Relaxed structures from a DFT study of N on O's site in amorphous InGaZnO4 (cooled at 270 K/ps)

They can include metastable forms and reference structures, such as a clean host or a free molecule. Learned potentials proposed many of the starting structures, and made any amorphous part.

A periodic cell (24 Ga, 24 In, 1 N, 95 O and 24 Zn atoms, charge +1), relaxed in r2SCAN:
168
Lattice="12.9061 0 0 0 12.9061 0 0 0 12.9061" pbc="T T T"
In 7.593 11.401 0.078
Zn 5.645 2.924 0.218
Zn 2.891 2.99 0.18
Zn 5.843 7.034 0.356
O 4.292 1.559 0.666
O 3.073 6.483 0.745
Ga 10.669 10.391 0.712
O 10.03 4.276 0.829
O 11.346 12.052 0.933
O 7.427 2.783 1.046
O 12.111 6.052 1
In 1.208 5.83 1.216
O 8.864 10.183 1.157
Zn 10.549 2.409 1.325
O 6.705 12.76 1.273
O 11.668 9.055 1.413
In 7.969 4.762 1.475
Zn 0.861 2.095 1.619
O 1.848 3.885 1.737
In 3.146 8.368 1.732
O 1.581 10.102 1.739
O 5.167 7.687 1.935
O 4.137 12.089 2.013
O 9.696 0.892 2.136
Zn 7.839 1.216 2.276
Zn 10.926 5.294 2.346
O 8.258 7.437 2.339
Ga 4.121 1.19 2.534
O 12.123 1.806 2.54
Ga 8.166 9.23 2.581
In 2.097 11.902 2.612
Ga 11.258 0.003 2.698
O 2.212 1.114 2.655
O 1.444 7.505 2.837
O 4.359 3.053 2.959
In 0.091 9.167 3.024
O 6.561 10.041 3.032
Zn 6.023 11.946 3.014
O 6.528 5.199 3.139
O 12.776 11.692 3.174
Ga 2.88 4.108 3.323
O 9.142 4.938 3.278
Ga 5.12 6.446 3.307
O 12.232 4.877 3.697
O 3.745 8.893 3.84
O 7.612 2.38 3.945
Zn 5.935 3.476 3.942
O 3.531 5.773 3.89
Ga 7.862 6.495 3.901
O 11.644 7.738 3.917
O 9.368 9.833 3.93
O 5.079 0.554 4.076
Ga 5.54 9.122 4.269
O 7.616 12.485 4.314
O 1.784 3.341 4.542
O 6.209 7.403 4.509
In 12.547 3.027 4.63
Ga 8.959 3.541 4.581
O 10.631 12.432 4.563
Zn 1.978 1.415 4.709
O 2.221 12.245 4.678
Ga 12.331 6.285 4.837
Ga 10.235 8.461 4.831
Ga 9.043 11.454 4.844
In 2.408 7.708 4.912
O 10.521 2.757 5.059
O 9.035 7.14 5.143
O 0.81 9.352 5.091
In 0.088 12.091 5.192
Ga 6.856 1.108 5.334
O 0.133 1.191 5.649
O 1.058 6.331 5.728
Zn 10.245 1.043 5.843
O 5.775 2.817 5.794
O 5.558 10.112 5.834
In 3.972 12.54 5.829
O 8.318 4.66 5.916
O 11.28 6.185 6.351
O 10.98 9.207 6.368
O 2.827 1.403 6.549
O 8.307 1.483 6.516
Ga 9.46 5.948 6.649
O 8.48 10.776 6.553
O 5.919 12.885 6.568
Zn 4.138 2.788 6.733
O 0.226 3.614 6.722
Ga 12.797 9.601 6.666
Ga 6.717 11.244 6.81
Zn 6.748 4.049 6.965
Ga 1.302 5.05 7.036
O 3.159 7.873 7
O 5.791 5.702 7.094
O 12.871 11.385 7.12
O 3.243 11.194 7.181
O 10.276 12.875 7.483
O 3.017 4.551 7.553
In 4.428 9.559 7.612
O 8.792 7.352 7.728
In 1.148 1.851 7.8
Zn 6.98 6.92 7.862
Zn 11.898 7.083 7.942
In 9.559 9.392 7.926
Zn 11.71 3.868 8.061
Ga 8.784 0.788 8.165
In 4.176 6.328 8.191
O 0.306 8.714 8.237
O 10.02 4.807 8.253
O 0.148 5.581 8.477
O 6.045 10.721 8.469
O 12.135 1.981 8.632
O 4.446 2.363 8.641
O 5.484 8.032 8.631
Zn 2.099 8.299 8.727
In 11.908 12.617 8.705
O 7.123 3.617 8.849
Zn 2.32 11.465 8.775
O 1.212 0.002 9.22
O 7.373 0.155 9.184
Ga 8.921 3.703 9.203
O 10.842 8.032 9.22
Ga 3.429 3.695 9.322
O 10.878 10.777 9.3
O 9.464 1.984 9.404
O 3.117 9.796 9.493
O 1.768 3.043 9.61
In 6.066 1.744 9.675
O 8.42 9.551 9.732
O 2.567 6.746 9.791
O 4.603 5.02 9.932
Zn 9.406 6.932 9.919
O 7.483 6.623 9.991
Ga 6.269 11.737 9.972
In 12.273 9.368 10.19
Zn 11.163 2.135 10.436
In 0.599 6.034 10.414
In 6.617 8.524 10.356
Ga 9.615 10.568 10.671
O 5.167 0.085 10.791
O 11.849 0.29 10.834
In 6.657 4.848 10.805
O 11.837 4.039 10.926
O 8.867 4.2 11.009
Zn 3.848 9.158 11.172
Zn 0.73 3.3 11.267
O 0.058 7.769 11.345
O 0.482 10.755 11.334
In 0.941 0.062 11.367
O 6.602 2.741 11.386
N 6.395 10.456 11.46
O 5.06 7.587 11.557
O 9.065 11.997 11.643
In 3.535 5.933 11.685
O 10.17 6.499 11.682
Ga 10.421 4.705 11.942
O 1.509 5.014 11.938
O 10.662 9.604 11.89
Zn 8.369 2.483 12.122
O 5.058 10.513 12.117
Zn 10.586 0.114 12.348
O 10.194 1.986 12.302
O 4.261 4.077 12.403
O 1.21 1.917 12.537
O 2.703 8.969 12.643
Ga 1.594 10.368 12.737
O 2.332 12.105 12.675
O 6.894 5.555 12.816
In 11.439 7.656 12.781
In 4.444 12.501 12.796

A periodic cell (24 Ga, 24 In, 1 N, 95 O and 24 Zn atoms, charge +1), relaxed in HSE06:
168
Lattice="12.9061 0 0 0 12.9061 0 0 0 12.9061" pbc="T T T"
In 7.591 11.384 0.071
Zn 5.638 2.923 0.211
Zn 2.89 2.969 0.167
Zn 5.882 7.045 0.361
O 4.296 1.546 0.663
O 3.03 6.516 0.701
Ga 10.648 10.364 0.72
O 10.032 4.268 0.823
O 11.307 12.026 0.946
O 7.42 2.775 1.045
O 12.129 6.056 1.004
In 1.212 5.816 1.194
O 8.841 10.159 1.152
Zn 10.547 2.388 1.313
O 6.711 12.728 1.273
O 11.659 9.037 1.416
In 7.968 4.738 1.474
Zn 0.86 2.086 1.606
O 1.846 3.886 1.723
In 3.141 8.361 1.734
O 1.554 10.127 1.746
O 5.139 7.653 1.929
O 4.108 12.082 1.993
O 9.692 0.891 2.157
Zn 7.838 1.2 2.272
Zn 10.931 5.281 2.341
O 8.232 7.44 2.336
Ga 4.104 1.169 2.525
O 12.118 1.797 2.511
O 2.201 1.096 2.648
Ga 8.15 9.226 2.59
In 2.089 11.893 2.649
Ga 11.252 0.005 2.694
O 1.453 7.511 2.831
O 4.339 3.026 2.971
In 0.093 9.146 3.016
O 6.544 10.022 3.047
Zn 6.01 11.93 3.007
O 6.524 5.183 3.132
O 12.769 11.716 3.188
Ga 2.87 4.094 3.313
O 9.128 4.924 3.265
Ga 5.115 6.423 3.303
O 12.203 4.882 3.726
O 3.745 8.871 3.845
O 7.608 2.37 3.949
Zn 5.926 3.453 3.934
O 3.526 5.751 3.87
Ga 7.857 6.485 3.887
O 11.647 7.747 3.93
O 9.35 9.821 3.939
O 5.05 0.528 4.066
Ga 5.537 9.094 4.283
O 7.609 12.472 4.322
O 1.753 3.336 4.514
O 6.205 7.377 4.5
Ga 8.955 3.537 4.576
O 10.618 12.425 4.567
Zn 1.961 1.42 4.706
In 12.536 3.045 4.655
O 2.204 12.252 4.697
Ga 12.332 6.295 4.848
Ga 10.227 8.454 4.835
Ga 9.038 11.444 4.847
In 2.398 7.721 4.916
O 10.516 2.749 5.044
O 9.041 7.118 5.124
O 0.803 9.329 5.087
In 0.057 12.123 5.189
Ga 6.866 1.097 5.336
O 0.126 1.21 5.647
O 1.066 6.334 5.728
Zn 10.229 1.037 5.84
O 5.784 2.812 5.798
In 3.959 12.56 5.829
O 8.337 4.648 5.923
O 5.587 10.061 5.855
O 11.285 6.204 6.359
O 10.971 9.203 6.369
O 8.306 1.465 6.517
O 5.913 12.867 6.542
O 2.819 1.415 6.553
Ga 9.469 5.946 6.647
O 8.483 10.775 6.559
Zn 4.156 2.77 6.744
O 0.239 3.629 6.743
Ga 12.787 9.608 6.656
Ga 6.718 11.235 6.8
Zn 6.753 4.061 6.962
O 3.18 7.886 6.999
Ga 1.305 5.068 7.05
O 5.802 5.713 7.126
O 12.845 11.391 7.092
O 3.28 11.207 7.181
O 10.276 12.887 7.501
O 3.02 4.59 7.569
In 4.448 9.569 7.62
O 8.803 7.355 7.713
In 1.151 1.861 7.807
Zn 6.989 6.94 7.884
In 9.561 9.385 7.926
Zn 11.896 7.091 7.955
Zn 11.727 3.862 8.097
Ga 8.783 0.793 8.17
In 4.191 6.349 8.201
O 0.306 8.737 8.237
O 10.033 4.804 8.251
O 0.171 5.609 8.501
O 6.055 10.741 8.47
O 12.153 1.965 8.633
O 4.464 2.383 8.65
O 5.492 8.05 8.646
Zn 2.112 8.334 8.693
In 11.908 12.618 8.7
Zn 2.358 11.483 8.776
O 7.132 3.634 8.855
O 7.366 0.183 9.191
Ga 8.927 3.715 9.201
O 10.844 8.05 9.226
O 1.211 12.9 9.211
Ga 3.437 3.714 9.307
O 10.883 10.777 9.307
O 9.464 1.999 9.389
O 3.134 9.809 9.491
O 1.789 3.038 9.591
In 6.068 1.76 9.688
O 8.429 9.535 9.73
O 2.612 6.801 9.795
O 4.605 5.027 9.945
Zn 9.415 6.958 9.949
O 7.491 6.647 10.012
Ga 6.272 11.755 9.97
In 12.273 9.385 10.192
Zn 11.139 2.111 10.448
In 0.676 6.107 10.399
In 6.617 8.542 10.362
Ga 9.621 10.546 10.67
O 5.176 0.099 10.796
O 11.852 0.278 10.828
In 6.679 4.864 10.803
O 11.811 3.977 10.934
O 8.869 4.206 11.007
Zn 0.73 3.318 11.237
Zn 3.844 9.155 11.183
In 0.939 0.069 11.345
O 0.06 7.792 11.34
O 0.471 10.756 11.347
O 6.595 2.77 11.378
N 6.386 10.47 11.454
O 5.079 7.594 11.569
O 9.059 11.963 11.643
In 3.564 5.927 11.691
O 10.205 6.489 11.687
Ga 10.426 4.694 11.938
O 1.516 5.026 11.896
O 10.658 9.588 11.896
Zn 8.359 2.493 12.125
O 5.072 10.531 12.092
Zn 10.584 0.083 12.34
O 10.164 1.947 12.309
O 4.252 4.088 12.43
O 1.21 1.923 12.509
O 2.339 12.117 12.617
O 2.728 9.025 12.678
Ga 1.592 10.396 12.748
O 6.91 5.546 12.821
In 11.461 7.65 12.779
In 4.429 12.497 12.785

A periodic cell (24 Ga, 24 In, 96 O and 24 Zn atoms), relaxed in r2SCAN:
168
Lattice="12.9061 0 0 0 12.9061 0 0 0 12.9061" pbc="T T T"
Zn 2.909 2.916 0.038
O 7.005 5.639 -0.001
In 7.445 11.064 0.095
O 4.324 4.158 0.168
Zn 5.698 2.85 0.367
O 2.357 6.8 0.387
O 4.336 1.438 0.477
Zn 6.571 7.484 0.544
Ga 10.674 10.45 0.732
O 10.106 4.236 0.852
O 11.374 12.128 0.887
O 7.506 2.698 1.065
O 12.198 6.07 1.145
Zn 10.556 2.365 1.303
O 6.82 12.633 1.323
O 8.98 10.468 1.437
Zn 0.869 2.063 1.485
In 8.03 4.676 1.477
O 11.582 9.07 1.497
O 4.958 7.339 1.622
In 3.152 8.427 1.579
O 1.506 10.01 1.555
O 1.812 3.856 1.651
O 4.131 11.951 1.752
In 1.207 5.865 1.864
Zn 7.91 1.087 2.2
Ga 4.181 0.968 2.329
O 8.112 7.445 2.307
O 9.778 0.986 2.36
Zn 10.955 5.268 2.389
In 2.086 11.85 2.381
O 2.256 1.047 2.478
O 12.211 1.804 2.556
Ga 8.252 9.251 2.59
Ga 11.308 12.898 2.688
O 4.486 2.804 2.865
O 1.467 7.637 3.016
In 0.037 9.248 3.039
O 6.563 9.941 2.996
Zn 6.161 11.858 3.013
Ga 2.988 3.831 3.143
O 6.544 5.105 3.122
Ga 5.052 6.299 3.11
O 12.775 11.622 3.112
O 9.207 4.857 3.289
O 3.428 5.586 3.486
O 12.409 4.938 3.694
O 3.746 8.919 3.734
O 5.052 0.333 3.93
Zn 5.991 3.358 3.897
Ga 7.763 6.45 3.887
O 7.694 2.3 3.959
O 11.675 7.746 3.986
O 9.378 9.77 4.018
Ga 5.519 9.072 4.25
O 1.874 3.187 4.42
O 6.062 7.304 4.374
In 12.659 3.004 4.545
O 2.243 12.153 4.479
O 7.652 12.386 4.482
Zn 2.067 1.292 4.589
Ga 8.997 3.498 4.643
O 10.701 12.408 4.621
Ga 12.38 6.31 4.924
Ga 10.222 8.387 4.892
Ga 9.14 11.395 4.927
In 2.363 7.97 5.011
O 8.99 7.078 5.071
O 0.728 9.518 5.132
In 0.184 12.021 5.14
O 10.626 2.858 5.319
Ga 6.973 1.114 5.373
O 0.203 1.159 5.583
In 4.018 12.365 5.638
O 5.823 2.799 5.785
O 1.082 6.463 5.824
O 5.556 10.143 5.781
Zn 10.28 0.996 5.899
O 8.22 4.671 5.854
O 11.244 6.211 6.375
O 10.885 9.191 6.42
O 5.897 0.037 6.521
O 2.865 1.233 6.466
O 8.36 1.567 6.553
Ga 9.39 5.935 6.619
O 8.469 10.708 6.584
O 0.263 3.72 6.667
Ga 12.652 9.627 6.711
Ga 6.743 11.303 6.715
Zn 4.294 2.395 6.796
Zn 6.641 4.158 6.982
O 3.247 8.007 6.971
O 3.21 11.147 7.048
O 12.766 11.42 7.076
Ga 1.194 5.211 7.226
O 5.797 5.845 7.239
Zn 11.38 3.484 7.449
O 10.105 12.791 7.528
In 1.113 1.8 7.652
O 8.79 7.358 7.668
In 4.513 9.636 7.674
O 2.861 4.911 7.901
In 9.473 9.369 7.991
O 9.993 4.673 8.065
Zn 7.009 7.007 8.092
Zn 11.741 6.952 8.115
Ga 8.7 0.831 8.228
O 0.211 8.771 8.262
O 12.01 1.861 8.373
In 4.233 6.443 8.422
O 6.069 10.881 8.418
Zn 2.058 8.528 8.491
O 4.389 2.721 8.648
O 0.238 5.814 8.703
Zn 2.343 11.554 8.661
In 11.821 12.574 8.66
O 5.533 8.178 8.828
O 7.112 3.707 8.866
O 1.123 12.876 9.115
Ga 8.908 3.75 9.196
O 7.233 0.369 9.259
O 10.76 8.035 9.329
O 10.804 10.751 9.342
O 9.435 2.02 9.434
O 1.724 2.744 9.432
O 3.137 9.948 9.427
Ga 3.197 3.889 9.486
In 5.92 1.971 9.707
O 2.752 7.275 9.832
O 8.322 9.56 9.776
Ga 6.006 11.972 9.87
O 7.536 6.705 10.079
O 4.649 5.072 10.185
Zn 9.388 7.066 10.24
In 12.236 9.378 10.21
Zn 11.168 2.143 10.345
O 4.743 0.288 10.485
In 1.048 6.288 10.541
In 6.619 8.6 10.672
Ga 9.55 10.503 10.738
O 11.807 0.31 10.773
In 6.717 4.957 10.907
Zn 3.647 8.741 10.919
Zn 0.726 3.286 11.005
O 11.83 3.889 11.014
O 8.906 4.248 11.002
O 2.181 4.676 11.146
In 0.93 0.122 11.237
O 0.54 10.758 11.228
O 0.143 7.864 11.425
O 6.558 2.838 11.454
O 5.894 11.072 11.51
O 5.058 7.561 11.665
O 8.953 11.883 11.733
O 10.285 6.476 11.834
O 10.692 9.602 11.938
Ga 10.472 4.663 11.97
Zn 8.345 2.452 12.055
In 3.877 5.897 12.138
Zn 10.497 0.06 12.259
O 10.123 1.92 12.325
O 1.231 1.978 12.412
In 4.399 12.395 12.523
O 7.399 8.988 12.578
O 3.284 9.535 12.616
Ga 1.702 10.409 12.578
O 2.252 12.212 12.626
In 11.572 7.651 12.889

A periodic cell (24 Ga, 24 In, 1 N, 95 O and 24 Zn atoms, net moment 1 μB), relaxed in r2SCAN:
168
Lattice="12.9061 0 0 0 12.9061 0 0 0 12.9061" pbc="T T T"
Zn 2.787 3.076 0.156
O 2.493 7.245 0.178
Zn 5.549 3.116 0.357
Zn 6.362 7.335 0.398
O 4.222 1.628 0.576
Ga 10.678 10.42 0.742
O 6.303 12.241 0.67
O 10.049 4.226 0.837
O 11.345 12.105 0.856
O 12.107 6.085 1.016
O 7.343 2.783 1.111
In 1.235 5.96 1.183
Zn 10.444 2.324 1.304
O 8.942 10.483 1.338
O 11.608 9.028 1.443
In 8.007 4.739 1.514
O 1.556 10.052 1.618
Zn 0.795 2.213 1.665
O 4.982 7.351 1.727
In 3.239 8.532 1.653
O 1.792 4.034 1.815
O 9.513 0.831 2.168
O 4.01 12.218 2.159
Zn 10.984 5.266 2.35
O 8.249 7.497 2.341
Ga 4.168 1.269 2.429
Zn 7.691 1.313 2.382
O 12.013 1.761 2.428
In 1.913 12.03 2.428
Ga 8.238 9.306 2.539
Ga 11.161 0.008 2.611
Zn 5.95 11.861 2.601
O 2.194 1.239 2.673
O 1.52 7.465 2.829
O 6.554 10.046 2.938
In 0.124 9.072 2.973
O 4.304 3.061 3.07
O 12.704 11.726 3.091
O 6.572 5.213 3.204
O 5.919 0.83 3.254
O 9.193 4.988 3.295
Ga 5.112 6.41 3.271
Ga 2.822 4.125 3.412
O 3.744 8.9 3.734
O 12.198 4.842 3.789
Zn 5.957 3.483 3.941
O 3.535 5.779 3.947
Ga 7.86 6.565 3.892
O 11.662 7.679 3.912
O 7.743 2.502 4.032
O 9.397 9.78 3.98
Ga 5.51 9.174 4.183
O 6.181 7.469 4.431
O 1.758 3.343 4.648
Ga 9.044 3.647 4.642
O 2.092 12.199 4.551
O 10.6 12.452 4.583
Zn 1.993 1.408 4.728
Ga 10.269 8.403 4.849
O 7.55 12.234 4.808
In 12.549 3.093 4.865
Ga 12.357 6.277 4.886
In 2.465 7.665 4.895
O 0.848 9.29 5.037
Ga 9.157 11.333 5.004
In 12.841 12.16 5.113
Ga 6.858 1.152 5.194
O 10.527 2.74 5.155
O 9.047 7.095 5.168
O 0.147 1.215 5.681
O 5.333 10.272 5.663
O 5.801 2.783 5.764
O 1.069 6.345 5.791
Zn 10.1 1.047 5.898
In 3.641 12.069 5.869
O 8.383 4.608 6.071
O 5.482 0.116 6.176
O 11.319 6.171 6.416
O 11.051 9.176 6.354
Ga 6.688 11.419 6.392
O 2.759 1.135 6.585
O 8.166 1.392 6.57
Ga 12.883 9.634 6.625
O 8.435 10.599 6.586
Ga 9.508 5.926 6.705
Zn 4.478 1.925 6.786
O 0.217 3.647 6.913
Zn 6.689 4.007 7.004
O 3.271 7.878 6.974
O 12.779 11.425 7.024
O 5.825 5.702 7.133
Ga 1.283 5.11 7.157
O 2.896 10.83 7.248
O 10.165 12.816 7.503
In 4.536 9.541 7.634
O 2.978 4.749 7.689
O 8.867 7.332 7.745
In 1.149 1.792 7.838
Zn 7.05 6.89 7.881
In 9.596 9.365 7.905
Zn 11.973 7.146 7.959
O 5.917 11.047 8.085
Ga 8.672 0.727 8.215
O 0.386 8.775 8.227
In 4.253 6.374 8.273
Zn 11.784 3.897 8.413
O 10.03 4.861 8.45
O 0.162 5.648 8.633
O 12.13 1.893 8.684
O 4.422 2.308 8.653
O 5.633 8.076 8.66
Zn 2.209 8.427 8.672
In 11.868 12.603 8.681
O 7.07 3.539 8.895
Zn 2.325 11.394 8.989
Ga 3.41 3.712 9.207
Ga 8.865 3.667 9.235
O 10.897 8.054 9.242
O 7.249 0.193 9.267
O 10.929 10.763 9.308
O 1.192 12.865 9.281
O 9.43 1.95 9.367
O 1.786 2.981 9.587
O 8.411 9.602 9.609
O 3.277 9.814 9.59
In 5.957 1.739 9.836
Zn 9.556 6.704 9.769
O 2.705 6.915 9.805
Ga 6.057 11.72 9.769
O 7.581 6.449 9.889
O 4.572 4.933 10.053
In 12.325 9.416 10.2
Zn 11.047 1.988 10.495
In 0.83 6.253 10.479
In 6.87 8.376 10.458
Ga 9.612 10.502 10.631
O 4.912 12.897 10.703
O 11.741 0.167 10.875
O 11.724 3.844 10.866
In 6.663 4.856 10.867
O 5.993 10.359 10.98
O 8.807 4.093 11.069
Zn 0.688 3.364 11.171
Zn 4.226 9.249 11.171
O 0.767 10.728 11.226
In 0.832 0.138 11.425
O 0.08 7.877 11.419
O 6.435 2.784 11.504
O 10.257 6.405 11.599
O 5.124 7.549 11.557
O 8.868 11.835 11.594
In 3.663 6.053 11.78
Ga 10.392 4.617 11.928
O 1.551 4.989 11.914
O 10.702 9.632 11.902
Zn 8.218 2.438 12.194
O 10.014 1.867 12.321
Zn 10.317 12.896 12.32
O 1.128 2.038 12.545
N 7.455 8.699 12.523
Ga 1.834 10.464 12.681
In 7.403 10.787 12.724
In 11.387 7.652 12.762
O 3.618 10.002 12.842
In 4.371 12.486 12.777
O 4.155 4.365 12.885
O 6.898 5.499 12.891
O 2.156 12.325 12.897

A periodic cell (24 Ga, 24 In, 1 N, 95 O and 24 Zn atoms, net moment 1 μB), relaxed in HSE06:
168
Lattice="12.9061 0 0 0 12.9061 0 0 0 12.9061" pbc="T T T"
Zn 2.792 3.083 0.157
O 2.493 7.201 0.184
Zn 5.557 3.138 0.339
Zn 6.351 7.315 0.395
O 4.235 1.65 0.59
O 6.272 12.206 0.647
Ga 10.661 10.391 0.746
O 10.049 4.226 0.822
O 11.316 12.072 0.859
O 12.121 6.089 1.026
O 7.348 2.792 1.107
In 1.238 5.935 1.175
Zn 10.436 2.312 1.274
O 8.925 10.451 1.331
O 11.619 9.015 1.438
In 8.012 4.735 1.511
In 3.229 8.505 1.646
O 1.544 10.081 1.642
Zn 0.803 2.192 1.652
O 4.974 7.341 1.731
O 1.8 4.029 1.813
O 3.993 12.232 2.148
O 9.51 0.828 2.168
Zn 10.992 5.247 2.348
O 8.234 7.502 2.345
Ga 4.168 1.269 2.434
Zn 7.695 1.327 2.391
O 12.005 1.754 2.358
In 1.922 12.021 2.478
Ga 11.165 0.02 2.587
Ga 8.217 9.305 2.551
Zn 5.919 11.848 2.576
O 2.195 1.227 2.677
O 1.528 7.455 2.814
In 0.134 9.033 2.962
O 6.54 10.045 2.956
O 4.29 3.047 3.101
O 12.708 11.798 3.101
O 5.922 0.82 3.244
O 6.569 5.208 3.204
O 9.184 4.973 3.28
Ga 5.109 6.406 3.272
Ga 2.815 4.123 3.418
O 3.743 8.872 3.731
O 12.179 4.847 3.819
O 3.534 5.772 3.943
Ga 7.853 6.563 3.886
O 11.662 7.688 3.922
O 7.74 2.498 4.044
Zn 5.952 3.479 3.95
O 9.376 9.775 3.991
Ga 5.501 9.161 4.194
O 6.179 7.46 4.426
O 1.734 3.352 4.639
Ga 9.044 3.646 4.639
O 2.085 12.21 4.58
O 10.583 12.445 4.593
Zn 1.972 1.422 4.732
Ga 10.26 8.403 4.849
O 7.544 12.229 4.835
In 12.542 3.129 4.925
Ga 12.355 6.29 4.896
In 2.464 7.664 4.897
O 0.841 9.268 5.027
Ga 9.149 11.326 5.017
O 10.526 2.736 5.14
In 12.807 12.199 5.114
Ga 6.852 1.146 5.201
O 9.056 7.078 5.151
O 0.14 1.238 5.684
O 5.344 10.242 5.681
O 5.808 2.778 5.773
O 1.074 6.346 5.79
Zn 10.084 1.044 5.891
In 3.614 12.099 5.903
O 8.404 4.604 6.076
O 5.458 0.11 6.16
O 11.324 6.187 6.423
O 11.043 9.175 6.354
Ga 6.68 11.407 6.389
O 2.748 1.157 6.599
O 8.162 1.377 6.572
Ga 12.874 9.64 6.609
O 8.437 10.596 6.6
Ga 9.517 5.929 6.705
Zn 4.483 1.921 6.797
O 0.226 3.663 6.944
Zn 6.695 4.021 7
O 3.282 7.886 6.973
O 12.764 11.429 7
Ga 1.285 5.13 7.174
O 5.828 5.711 7.15
O 2.911 10.832 7.256
O 10.172 12.829 7.519
In 4.544 9.55 7.64
O 2.98 4.775 7.699
O 8.868 7.335 7.727
In 1.151 1.799 7.854
Zn 7.051 6.908 7.892
In 9.593 9.357 7.904
Zn 11.978 7.159 7.969
O 5.908 11.071 8.084
Ga 8.678 0.734 8.217
O 0.385 8.797 8.22
In 4.26 6.389 8.273
Zn 11.799 3.906 8.46
O 10.039 4.871 8.456
O 0.178 5.672 8.649
O 12.146 1.881 8.685
O 4.446 2.328 8.657
O 5.631 8.089 8.662
Zn 2.212 8.434 8.652
In 11.868 12.601 8.683
O 7.082 3.554 8.895
Zn 2.33 11.39 8.993
Ga 3.424 3.726 9.198
Ga 8.872 3.681 9.231
O 10.893 8.07 9.239
O 7.256 0.208 9.273
O 9.436 1.969 9.346
O 10.938 10.765 9.322
O 1.189 12.855 9.28
O 1.806 2.982 9.572
O 8.421 9.578 9.611
O 3.277 9.813 9.588
In 5.974 1.754 9.828
Zn 9.562 6.714 9.776
O 2.718 6.927 9.799
Ga 6.06 11.736 9.768
O 7.585 6.465 9.898
O 4.579 4.944 10.05
In 12.325 9.42 10.203
Zn 11.033 1.973 10.496
In 0.863 6.273 10.482
In 6.862 8.382 10.459
Ga 9.618 10.473 10.633
O 4.931 0.017 10.698
O 11.757 0.167 10.875
O 11.723 3.824 10.859
In 6.672 4.868 10.856
O 5.991 10.367 10.965
O 8.812 4.101 11.062
Zn 0.697 3.356 11.159
Zn 4.222 9.245 11.176
O 0.749 10.719 11.255
In 0.842 0.123 11.411
O 0.075 7.876 11.401
O 6.436 2.804 11.486
O 5.126 7.537 11.547
O 10.287 6.4 11.598
O 8.872 11.8 11.595
In 3.673 6.052 11.775
Ga 10.398 4.615 11.917
O 1.546 4.983 11.892
O 10.698 9.607 11.908
Zn 8.215 2.457 12.19
O 9.994 1.844 12.305
Zn 10.322 12.876 12.31
O 1.148 2.023 12.524
N 7.431 8.703 12.515
Ga 1.837 10.47 12.698
In 7.399 10.779 12.713
In 11.411 7.642 12.759
O 2.215 12.32 12.823
In 4.377 12.551 12.758
O 4.154 4.373 12.869
O 6.912 5.484 12.885
O 3.576 9.911 12.862
